Relaxed surfaces of KGaHf2O6 (Cmcm)

Miller indices refer to the conventional cell with roughly a = 3.9 Å, b = 15.8 Å, c = 9.4 Å. A slab's termination, or an adsorbate's site, needn't be the most stable one. Unless it was free, the lattice is the bulk crystal's, which may come from another functional.

A (010) slab (4 Ga, 8 Hf, 4 K and 24 O atoms), relaxed in r2SCAN+rVV10:
40
Lattice="3.8887 0 0 0 9.3668 0 0 0 30.8588" pbc="T T F"
K 0 2.342 8.023
O 1.944 7.025 9.046
O 1.944 0.923 9.182
O 1.944 3.76 9.182
Hf 1.944 5.442 10.209
Hf 1.944 8.608 10.209
Ga 1.944 2.342 10.457
O 0 5.442 10.886
O 0 8.608 10.886
O 0 2.342 10.979
O 1.944 7.025 11.831
O 1.944 0.791 11.939
O 1.944 3.892 11.939
Ga 0 7.025 12.416
Hf 0 0.74 12.592
Hf 0 3.944 12.592
O 0 5.588 13.639
O 0 8.463 13.639
O 0 2.342 13.791
K 1.944 7.025 15.041
K 1.944 2.342 15.818
O 0 7.025 17.068
O 0 0.904 17.219
O 0 3.779 17.219
Hf 0 5.423 18.266
Hf 0 8.627 18.266
Ga 0 2.342 18.442
O 1.944 5.475 18.92
O 1.944 8.575 18.92
O 1.944 2.342 19.027
O 0 7.025 19.88
O 0 0.759 19.973
O 0 3.925 19.973
Ga 1.944 7.025 20.401
Hf 1.944 0.758 20.649
Hf 1.944 3.925 20.649
O 1.944 5.607 21.676
O 1.944 8.443 21.676
O 1.944 2.342 21.812
K 0 7.025 22.836

A (010) slab (6 Ga, 12 Hf, 6 K and 36 O atoms), relaxed in r2SCAN+rVV10 with the first 22 atoms held:
60
Lattice="3.8887 0 0 0 9.3668 0 0 0 38.8964" pbc="T T F"
K 1.944 7.025 15.041
K 1.944 2.342 15.818
O 0 7.025 17.066
O 0 0.899 17.219
O 0 3.784 17.219
Hf 0 5.429 18.27
Hf 0 8.621 18.27
Ga 0 2.342 18.431
O 1.944 5.456 18.921
O 1.944 8.595 18.921
O 1.944 2.342 19.018
O 0 7.025 19.879
O 0 0.772 19.975
O 0 3.911 19.975
Ga 1.944 7.025 20.466
Hf 1.944 0.745 20.627
Hf 1.944 3.938 20.627
O 1.944 5.583 21.678
O 1.944 8.468 21.678
O 1.944 2.342 21.83
K 0 7.025 23.079
K 0 2.342 23.855
K 0 2.342 8.023
O 1.944 7.025 9.046
O 1.944 0.923 9.182
O 1.944 3.76 9.182
Hf 1.944 5.442 10.209
Hf 1.944 8.608 10.209
Ga 1.944 2.342 10.457
O 0 5.442 10.886
O 0 8.608 10.886
O 0 2.342 10.979
O 1.944 7.025 11.831
O 1.944 0.791 11.939
O 1.944 3.892 11.939
Ga 0 7.025 12.416
Hf 0 0.74 12.592
Hf 0 3.944 12.592
O 0 5.588 13.639
O 0 8.463 13.639
O 0 2.342 13.791
O 1.944 7.025 25.105
O 1.944 0.904 25.257
O 1.944 3.779 25.257
Hf 1.944 5.423 26.304
Hf 1.944 8.627 26.304
Ga 1.944 2.342 26.48
O 0 5.475 26.957
O 0 8.575 26.957
O 0 2.342 27.065
O 1.944 7.025 27.918
O 1.944 0.759 28.011
O 1.944 3.925 28.011
Ga 0 7.025 28.439
Hf 0 0.758 28.687
Hf 0 3.925 28.687
O 0 5.607 29.714
O 0 8.443 29.714
O 0 2.342 29.85
K 1.944 7.025 30.874
